Relaxed structures from a DFT study of Te in place of Hf at the 180° domain wall on (010) in polar orthorhombic (Pca21) Hf0.5Zr0.5O2

They can include metastable forms and reference structures, such as a clean host or a free molecule. Learned potentials proposed many of the starting structures, and made any amorphous part.

The defect with the wall at one place (Hf27O112TeZr28), relaxed in r2SCAN+rVV10:
168
Lattice="5.0629 5.2509 0 -5.0629 5.2509 0 0.001 0.0001 35.2089" pbc="T T T"
O -1.223 1.373 0.227
O -3.77 6.503 0.229
O 1.293 6.503 0.229
O -1.223 6.624 0.227
Hf 0.073 2.802 1.149
Hf 0.073 8.053 1.149
Zr -2.46 5.072 1.154
Zr 2.603 5.072 1.154
O -3.11 3.267 2.107
O 1.952 3.267 2.107
O -0.57 4.554 2.135
O -0.57 9.805 2.135
O -0.551 1.928 2.879
O -3.095 5.894 2.904
O 1.967 5.894 2.904
O -0.551 7.179 2.879
Hf 0.103 0.167 3.849
Hf 0.104 5.418 3.849
Zr -2.428 7.7 3.841
Zr 2.635 7.7 3.841
O -1.155 3.852 4.814
O -3.702 4.008 4.812
O 1.36 4.009 4.812
O -1.155 9.103 4.815
O -1.152 1.223 5.224
O -1.152 6.474 5.224
O -3.699 6.637 5.226
O 1.364 6.637 5.226
Hf 0.102 2.787 6.176
Zr -2.428 5.075 6.181
Zr 2.634 5.076 6.182
Hf 0.102 8.038 6.176
O -3.118 3.283 7.156
O 1.944 3.283 7.156
O -0.576 4.53 7.182
O -0.577 9.78 7.183
O -0.568 1.906 7.883
O -3.111 5.907 7.908
O 1.953 5.905 7.91
O -0.567 7.156 7.884
Hf 0.113 0.159 8.873
Hf 0.114 5.408 8.876
Zr -2.417 7.699 8.866
Zr 2.645 7.7 8.867
O -1.141 3.84 9.846
O -3.69 4.013 9.843
O 1.375 4.01 9.847
O -1.142 9.093 9.849
O -1.137 1.214 10.248
O -1.138 6.466 10.247
O -3.684 6.638 10.248
O 1.379 6.636 10.249
Hf 0.117 2.78 11.207
Zr -2.418 5.074 11.214
Zr 2.651 5.069 11.212
Hf 0.118 8.035 11.204
O -3.1 3.275 12.176
O 1.955 3.28 12.191
O -0.565 4.524 12.208
O -0.564 9.774 12.221
O -0.557 1.897 12.912
O -3.104 5.9 12.941
O 1.962 5.902 12.937
O -0.558 7.152 12.907
Hf 0.118 0.152 13.92
Hf 0.121 5.408 13.892
Zr -2.402 7.696 13.902
Zr 2.657 7.69 13.888
O -1.13 3.844 14.863
O -3.67 3.993 14.856
O 1.38 4.01 14.877
O -1.135 9.082 14.89
O -1.133 1.233 15.284
O -1.128 6.453 15.266
O -3.673 6.629 15.289
O 1.387 6.628 15.277
Hf 0.145 2.811 16.225
Zr -2.397 5.033 16.215
Zr 2.635 5.09 16.256
Hf 0.136 8.002 16.251
O -0.467 9.842 17.134
O -3.093 3.288 17.226
O 1.978 3.299 17.23
O -0.56 4.543 17.224
O -0.517 1.949 17.975
O -3.153 5.906 17.967
O 1.981 5.919 17.983
O -0.594 7.186 17.951
Te 0.18 0.229 18.812
Hf 0.081 5.417 18.977
Zr 2.606 7.707 19.032
Zr -2.431 7.754 19.017
O -1.16 3.899 19.896
O -3.685 3.957 19.943
O 1.336 4.034 19.93
O -1.251 8.993 20.082
O 1.351 1.425 20.347
O -1.189 6.449 20.318
O 1.294 6.619 20.326
O -1.281 1.405 20.511
Hf 0.061 2.825 21.33
Zr -2.46 5.084 21.326
Zr 2.637 5.092 21.324
Hf 0.084 8.034 21.338
O -3.119 3.282 22.283
O 1.918 3.3 22.301
O -0.602 4.573 22.294
O -0.55 9.832 22.301
O -0.603 7.183 23.041
O -0.555 1.968 23.094
O -3.126 5.907 23.066
O 1.931 5.912 23.065
Hf 0.065 0.191 24.026
Hf 0.061 5.435 24.024
Zr -2.484 7.712 24.014
Zr 2.6 7.706 24.017
O 1.283 3.893 24.965
O -1.229 4.008 24.962
O 3.832 4.003 24.954
O 1.289 9.139 24.956
O -1.204 1.257 25.42
O 1.318 1.381 25.408
O -1.198 6.511 25.405
O 1.313 6.63 25.399
Hf 0.02 2.81 26.332
Zr -2.507 5.082 26.336
Zr 2.554 5.079 26.337
Hf 0.022 8.061 26.327
O -1.858 3.276 27.285
O -4.399 4.565 27.312
O 0.664 4.563 27.317
O -1.856 8.525 27.284
O 0.651 1.939 28.062
O -1.866 5.902 28.087
O 3.194 5.899 28.09
O 0.653 7.19 28.058
Hf 0.004 0.177 29.03
Hf 0.005 5.429 29.031
Zr -2.527 7.707 29.023
Zr 2.536 7.707 29.022
O 1.267 3.866 29.988
O -1.249 4.012 29.985
O 3.813 4.011 29.985
O 1.266 9.117 29.987
O -1.253 1.387 30.412
O -3.8 6.49 30.407
O 1.263 6.491 30.408
O -1.254 6.639 30.411
Hf 0.008 2.8 31.353
Zr -2.524 5.081 31.358
Zr 2.539 5.081 31.359
Hf 0.008 8.051 31.353
O -1.861 3.275 32.31
O 0.659 4.559 32.334
O -1.86 8.526 32.31
O 0.659 9.809 32.334
O 0.668 1.936 33.083
O -1.854 5.894 33.111
O 3.209 5.893 33.111
O 0.668 7.187 33.083
Zr -2.501 7.698 34.046
Zr 2.562 7.698 34.046
Hf 0.028 0.179 34.053
Hf 0.028 5.43 34.053
O -1.193 3.879 34.986
O -3.741 3.997 34.989
O 1.322 3.997 34.989
O -1.193 9.13 34.986
